Relaxed structures from a DFT study of CH2CCHC(CH2)O adsorbed on Mo(111)

They can include metastable forms and reference structures, such as a clean host or a free molecule. Learned potentials proposed many of the starting structures, and made any amorphous part.

A slab (C5H5Mo84O), relaxed in rev-vdW-DF2 with the first 42 atoms held:
95
Lattice="11.7814 0 0 -5.8907 10.203 0 0 0 25" pbc="T T F"
Mo 9.257 0.486 6
Mo 1.683 1.943 6
Mo 5.891 3.401 6
Mo -1.683 4.859 6
Mo 2.525 6.316 6
Mo 6.732 7.774 6
Mo -0.841 9.231 6
Mo 6.732 0.972 6.909
Mo -0.841 2.429 6.909
Mo 3.366 3.887 6.909
Mo 7.574 5.344 6.909
Mo 0 6.802 6.909
Mo 4.208 8.26 6.909
Mo -3.366 9.717 6.909
Mo 0 0 7.818
Mo 4.208 1.458 7.818
Mo 8.415 2.915 7.818
Mo 0.842 4.373 7.818
Mo 5.049 5.83 7.818
Mo -2.525 7.288 7.818
Mo 1.683 8.745 7.818
Mo 9.257 0.486 8.727
Mo 1.683 1.943 8.727
Mo 5.891 3.401 8.727
Mo -1.683 4.859 8.727
Mo 2.525 6.316 8.727
Mo 6.732 7.774 8.727
Mo -0.841 9.231 8.727
Mo 6.732 0.972 9.636
Mo -0.841 2.429 9.636
Mo 3.366 3.887 9.636
Mo 7.574 5.344 9.636
Mo 0 6.802 9.636
Mo 4.208 8.26 9.636
Mo -3.366 9.717 9.636
Mo 0 0 10.545
Mo 4.208 1.458 10.545
Mo 8.415 2.915 10.545
Mo 0.842 4.373 10.545
Mo 5.049 5.83 10.545
Mo -2.525 7.288 10.545
Mo 1.683 8.745 10.545
Mo 9.254 0.491 11.472
Mo 1.678 1.943 11.453
Mo 5.894 3.398 11.476
Mo -1.689 4.853 11.466
Mo 2.531 6.325 11.468
Mo 6.733 7.768 11.464
Mo -0.84 9.229 11.466
Mo -3.375 9.712 12.321
Mo 6.724 0.976 12.41
Mo -0.865 2.43 12.373
Mo 3.367 3.889 12.383
Mo 7.583 5.332 12.398
Mo -0.001 6.799 12.395
Mo 4.216 8.27 12.41
Mo 0 0.006 13.296
Mo 4.176 1.436 13.303
Mo 8.424 2.904 13.325
Mo 0.825 4.375 13.26
Mo 5.042 5.821 13.306
Mo -2.519 7.284 13.294
Mo 1.683 8.75 13.311
Mo 1.634 1.974 14.108
Mo 6.723 7.751 14.223
Mo -0.84 9.256 14.228
Mo 9.272 0.489 14.274
Mo 5.874 3.361 14.284
Mo -1.646 4.841 14.276
Mo 2.509 6.323 14.254
Mo 3.351 3.865 15.017
Mo 7.589 5.343 15.028
Mo -0.013 6.812 15.033
Mo 4.251 8.283 15.047
Mo -3.376 9.659 15.009
Mo 6.685 0.963 15.055
Mo -0.828 2.412 15.122
Mo 5.058 5.829 15.74
Mo 1.687 8.759 15.747
Mo 3.975 1.507 15.849
Mo 8.357 2.916 15.767
Mo 0.909 4.464 15.819
Mo -2.52 7.272 15.794
Mo 0.136 0.024 15.859
C 2.005 0.088 17.067
O -0.052 1.748 17.072
C -3.033 9.126 17.265
C 1.099 2.307 17.537
C 2.247 1.417 17.594
H -3.599 8.219 17.605
H -2.096 9.26 17.833
C 1.026 3.655 17.949
H 0.043 3.997 18.299
H 2.928 1.579 18.447
H 1.892 4.074 18.47

A slab (C5H5Mo84O), relaxed in rev-vdW-DF2 with the first 42 atoms held:
95
Lattice="11.7814 0 0 -5.8907 10.203 0 0 0 25" pbc="T T F"
Mo 9.257 0.486 6
Mo 1.683 1.943 6
Mo 5.891 3.401 6
Mo -1.683 4.859 6
Mo 2.525 6.316 6
Mo 6.732 7.774 6
Mo -0.841 9.231 6
Mo 6.732 0.972 6.909
Mo -0.841 2.429 6.909
Mo 3.366 3.887 6.909
Mo 7.574 5.344 6.909
Mo 0 6.802 6.909
Mo 4.208 8.26 6.909
Mo -3.366 9.717 6.909
Mo 0 0 7.818
Mo 4.208 1.458 7.818
Mo 8.415 2.915 7.818
Mo 0.842 4.373 7.818
Mo 5.049 5.83 7.818
Mo -2.525 7.288 7.818
Mo 1.683 8.745 7.818
Mo 9.257 0.486 8.727
Mo 1.683 1.943 8.727
Mo 5.891 3.401 8.727
Mo -1.683 4.859 8.727
Mo 2.525 6.316 8.727
Mo 6.732 7.774 8.727
Mo -0.841 9.231 8.727
Mo 6.732 0.972 9.636
Mo -0.841 2.429 9.636
Mo 3.366 3.887 9.636
Mo 7.574 5.344 9.636
Mo 0 6.802 9.636
Mo 4.208 8.26 9.636
Mo -3.366 9.717 9.636
Mo 0 0 10.545
Mo 4.208 1.458 10.545
Mo 8.415 2.915 10.545
Mo 0.842 4.373 10.545
Mo 5.049 5.83 10.545
Mo -2.525 7.288 10.545
Mo 1.683 8.745 10.545
Mo 9.257 0.485 11.469
Mo 1.684 1.949 11.467
Mo 5.897 3.401 11.468
Mo -1.685 4.852 11.473
Mo 2.521 6.317 11.471
Mo 6.727 7.772 11.453
Mo -0.84 9.232 11.468
Mo -3.366 9.714 12.322
Mo 6.733 0.967 12.393
Mo -0.848 2.418 12.41
Mo 3.367 3.881 12.398
Mo 7.586 5.333 12.363
Mo -0.011 6.796 12.407
Mo 4.195 8.259 12.39
Mo 4.194 1.458 13.299
Mo 8.418 2.928 13.32
Mo 0.829 4.372 13.318
Mo 5.039 5.823 13.292
Mo -2.546 7.287 13.296
Mo 1.693 8.734 13.313
Mo -5.882 10.197 13.309
Mo 6.719 7.76 14.095
Mo 1.654 1.94 14.225
Mo 5.884 3.393 14.241
Mo -0.846 9.213 14.234
Mo 9.259 0.484 14.259
Mo -1.709 4.891 14.291
Mo 2.517 6.315 14.251
Mo 6.702 0.968 15.022
Mo 3.373 3.882 15.039
Mo -3.348 9.758 15.022
Mo -0.84 2.389 15.054
Mo 7.54 5.346 15.102
Mo -0.027 6.815 15.052
Mo 4.228 8.268 15.069
Mo 0.83 4.368 15.749
Mo 4.189 1.481 15.798
Mo 8.428 2.844 15.764
Mo 5.072 5.833 15.779
Mo -2.624 7.346 15.81
Mo 1.649 8.753 15.757
Mo 5.94 10.101 15.866
O 5.415 7.576 17.091
C -4.162 9.454 17.113
C 2.871 0.131 17.287
C 6.644 7.16 17.437
H 2.617 1.196 17.504
C 6.791 5.718 17.486
C -4.053 8.078 17.584
H 5.951 5.163 17.945
H 7.749 5.334 17.86
H -2.179 9.958 17.899
H -3.32 7.82 18.368

A slab (C5H5Mo84O), relaxed in rev-vdW-DF2 with the first 42 atoms held:
95
Lattice="11.7814 0 0 -5.8907 10.203 0 0 0 25" pbc="T T F"
Mo 9.257 0.486 6
Mo 1.683 1.943 6
Mo 5.891 3.401 6
Mo -1.683 4.859 6
Mo 2.525 6.316 6
Mo 6.732 7.774 6
Mo -0.841 9.231 6
Mo 6.732 0.972 6.909
Mo -0.841 2.429 6.909
Mo 3.366 3.887 6.909
Mo 7.574 5.344 6.909
Mo 0 6.802 6.909
Mo 4.208 8.26 6.909
Mo -3.366 9.717 6.909
Mo 0 0 7.818
Mo 4.208 1.458 7.818
Mo 8.415 2.915 7.818
Mo 0.842 4.373 7.818
Mo 5.049 5.83 7.818
Mo -2.525 7.288 7.818
Mo 1.683 8.745 7.818
Mo 9.257 0.486 8.727
Mo 1.683 1.943 8.727
Mo 5.891 3.401 8.727
Mo -1.683 4.859 8.727
Mo 2.525 6.316 8.727
Mo 6.732 7.774 8.727
Mo -0.841 9.231 8.727
Mo 6.732 0.972 9.636
Mo -0.841 2.429 9.636
Mo 3.366 3.887 9.636
Mo 7.574 5.344 9.636
Mo 0 6.802 9.636
Mo 4.208 8.26 9.636
Mo -3.366 9.717 9.636
Mo 0 0 10.545
Mo 4.208 1.458 10.545
Mo 8.415 2.915 10.545
Mo 0.842 4.373 10.545
Mo 5.049 5.83 10.545
Mo -2.525 7.288 10.545
Mo 1.683 8.745 10.545
Mo 9.261 0.488 11.469
Mo 1.687 1.938 11.471
Mo 5.886 3.406 11.475
Mo -1.689 4.856 11.458
Mo 2.523 6.315 11.466
Mo 6.729 7.769 11.468
Mo -0.839 9.237 11.467
Mo 7.569 5.332 12.341
Mo 6.741 0.976 12.404
Mo -0.831 2.418 12.355
Mo 3.362 3.888 12.411
Mo -0.005 6.804 12.383
Mo 4.212 8.247 12.385
Mo -3.362 9.708 12.404
Mo 0.004 0.011 13.31
Mo 4.203 1.465 13.316
Mo 8.416 2.932 13.299
Mo 0.828 4.355 13.28
Mo 5.047 5.82 13.316
Mo -2.542 7.267 13.301
Mo 1.676 8.745 13.296
Mo -1.679 4.849 14.14
Mo 9.243 0.483 14.23
Mo 2.503 6.282 14.248
Mo 6.752 7.775 14.216
Mo -0.855 9.252 14.242
Mo 1.68 1.978 14.267
Mo 5.901 3.392 14.252
Mo 6.759 0.99 15.041
Mo -0.037 6.807 14.995
Mo 4.204 8.245 15.008
Mo -3.363 9.696 15.039
Mo -0.855 2.413 15.066
Mo 3.341 3.91 15.063
Mo 7.522 5.354 15.067
Mo 1.675 8.734 15.734
Mo 4.211 1.449 15.75
Mo 8.545 2.917 15.844
Mo 5.046 5.875 15.813
Mo 5.899 10.127 15.75
Mo 0.74 4.442 15.852
Mo -2.493 7.205 15.853
C 8.388 5.692 17.154
C 6.938 5.849 17.291
C 10.225 2.364 17.474
O -0.453 4.471 17.485
H 6.573 6.88 17.47
C -1.596 3.809 17.578
C 8.869 4.401 17.614
H -0.592 1.901 17.733
H 9.383 1.791 17.896
H 6.433 5.096 17.93
H 8.163 3.814 18.235

A slab (C5H5Mo84O), relaxed in rev-vdW-DF2 with the first 42 atoms held:
95
Lattice="11.7814 0 0 -5.8907 10.203 0 0 0 25" pbc="T T F"
Mo 9.257 0.486 6
Mo 1.683 1.943 6
Mo 5.891 3.401 6
Mo -1.683 4.859 6
Mo 2.525 6.316 6
Mo 6.732 7.774 6
Mo -0.841 9.231 6
Mo 6.732 0.972 6.909
Mo -0.841 2.429 6.909
Mo 3.366 3.887 6.909
Mo 7.574 5.344 6.909
Mo 0 6.802 6.909
Mo 4.208 8.26 6.909
Mo -3.366 9.717 6.909
Mo 0 0 7.818
Mo 4.208 1.458 7.818
Mo 8.415 2.915 7.818
Mo 0.842 4.373 7.818
Mo 5.049 5.83 7.818
Mo -2.525 7.288 7.818
Mo 1.683 8.745 7.818
Mo 9.257 0.486 8.727
Mo 1.683 1.943 8.727
Mo 5.891 3.401 8.727
Mo -1.683 4.859 8.727
Mo 2.525 6.316 8.727
Mo 6.732 7.774 8.727
Mo -0.841 9.231 8.727
Mo 6.732 0.972 9.636
Mo -0.841 2.429 9.636
Mo 3.366 3.887 9.636
Mo 7.574 5.344 9.636
Mo 0 6.802 9.636
Mo 4.208 8.26 9.636
Mo -3.366 9.717 9.636
Mo 0 0 10.545
Mo 4.208 1.458 10.545
Mo 8.415 2.915 10.545
Mo 0.842 4.373 10.545
Mo 5.049 5.83 10.545
Mo -2.525 7.288 10.545
Mo 1.683 8.745 10.545
Mo 9.261 0.487 11.473
Mo 1.683 1.936 11.472
Mo 5.883 3.401 11.466
Mo -1.684 4.854 11.458
Mo 2.523 6.32 11.461
Mo 6.73 7.779 11.469
Mo -0.842 9.233 11.473
Mo 7.573 5.335 12.319
Mo 6.738 0.972 12.408
Mo -0.831 2.412 12.36
Mo 3.359 3.889 12.394
Mo -0.001 6.801 12.38
Mo 4.211 8.259 12.392
Mo -3.365 9.708 12.415
Mo -0.006 0.03 13.323
Mo 4.195 1.45 13.315
Mo 8.417 2.918 13.296
Mo 0.84 4.351 13.274
Mo 5.045 5.828 13.295
Mo -2.542 7.259 13.301
Mo 1.667 8.749 13.303
Mo -1.655 4.812 14.129
Mo 5.876 3.386 14.22
Mo 2.516 6.305 14.239
Mo 6.745 7.793 14.231
Mo 9.246 0.497 14.265
Mo 1.66 1.978 14.284
Mo -0.881 9.218 14.269
Mo 6.742 0.998 15.043
Mo 3.359 3.916 15.044
Mo 7.515 5.334 15
Mo -0.021 6.793 15.003
Mo 4.205 8.242 15.019
Mo -0.892 2.478 15.134
Mo -3.375 9.689 15.056
Mo 4.204 1.455 15.748
Mo 1.68 8.75 15.741
Mo 8.403 3.006 15.847
Mo 5.044 5.843 15.802
Mo -2.459 7.071 15.84
Mo 5.898 10.15 15.757
Mo 0.902 4.484 15.86
C 8.242 4.89 17.052
C 6.96 5.562 17.26
C -1.528 2.94 17.366
C -1.191 4.348 17.528
C -2.251 5.36 17.532
H 6.147 4.873 17.607
H -0.737 2.27 17.737
O 0.077 4.651 17.709
H 9.286 2.65 17.846
H 6.965 6.507 17.83
H -2.161 6.089 18.358

A slab (C5H5Mo84O), relaxed in rev-vdW-DF2 with the first 42 atoms held:
95
Lattice="11.7814 0 0 -5.8907 10.203 0 0 0 25" pbc="T T F"
Mo 9.257 0.486 6
Mo 1.683 1.943 6
Mo 5.891 3.401 6
Mo -1.683 4.859 6
Mo 2.525 6.316 6
Mo 6.732 7.774 6
Mo -0.841 9.231 6
Mo 6.732 0.972 6.909
Mo -0.841 2.429 6.909
Mo 3.366 3.887 6.909
Mo 7.574 5.344 6.909
Mo 0 6.802 6.909
Mo 4.208 8.26 6.909
Mo -3.366 9.717 6.909
Mo 0 0 7.818
Mo 4.208 1.458 7.818
Mo 8.415 2.915 7.818
Mo 0.842 4.373 7.818
Mo 5.049 5.83 7.818
Mo -2.525 7.288 7.818
Mo 1.683 8.745 7.818
Mo 9.257 0.486 8.727
Mo 1.683 1.943 8.727
Mo 5.891 3.401 8.727
Mo -1.683 4.859 8.727
Mo 2.525 6.316 8.727
Mo 6.732 7.774 8.727
Mo -0.841 9.231 8.727
Mo 6.732 0.972 9.636
Mo -0.841 2.429 9.636
Mo 3.366 3.887 9.636
Mo 7.574 5.344 9.636
Mo 0 6.802 9.636
Mo 4.208 8.26 9.636
Mo -3.366 9.717 9.636
Mo 0 0 10.545
Mo 4.208 1.458 10.545
Mo 8.415 2.915 10.545
Mo 0.842 4.373 10.545
Mo 5.049 5.83 10.545
Mo -2.525 7.288 10.545
Mo 1.683 8.745 10.545
Mo 9.247 0.484 11.472
Mo 1.68 1.948 11.459
Mo 5.887 3.405 11.466
Mo -1.685 4.853 11.47
Mo 2.531 6.316 11.473
Mo 6.734 7.776 11.467
Mo -0.838 9.228 11.469
Mo 3.358 3.888 12.341
Mo 6.726 0.964 12.404
Mo -0.857 2.42 12.353
Mo 7.562 5.339 12.386
Mo 0 6.785 12.402
Mo 4.209 8.256 12.412
Mo -3.36 9.716 12.382
Mo 11.768 0.009 13.278
Mo 4.195 1.476 13.301
Mo 8.414 2.898 13.311
Mo 0.851 4.355 13.299
Mo 5.038 5.832 13.312
Mo -2.525 7.289 13.297
Mo 1.684 8.738 13.319
Mo 1.664 1.932 14.143
Mo 5.876 3.373 14.213
Mo -1.69 4.865 14.23
Mo 2.501 6.299 14.247
Mo 6.701 7.799 14.248
Mo -0.829 9.227 14.245
Mo 9.28 0.462 14.268
Mo 6.702 0.965 15.043
Mo 7.556 5.341 15.009
Mo -0.009 6.757 15.04
Mo -3.352 9.737 14.998
Mo -0.857 2.435 15.06
Mo 3.395 3.917 15.063
Mo 4.228 8.253 15.065
Mo -2.54 7.289 15.736
Mo 8.338 2.93 15.754
Mo 0.764 4.251 15.84
Mo 5.079 5.797 15.809
Mo 1.664 8.732 15.752
Mo 0.09 0.039 15.851
Mo 4.101 1.464 15.857
C 3.228 2.997 17.153
C 4.095 4.168 17.294
O 0.708 1.056 17.486
C -0.571 3.062 17.468
H 5.168 3.963 17.476
C 0.701 2.378 17.575
C 1.87 3.224 17.617
H 10.328 2.464 17.739
H -0.641 4.084 17.878
H 3.697 4.986 17.931
H 1.716 4.123 18.247
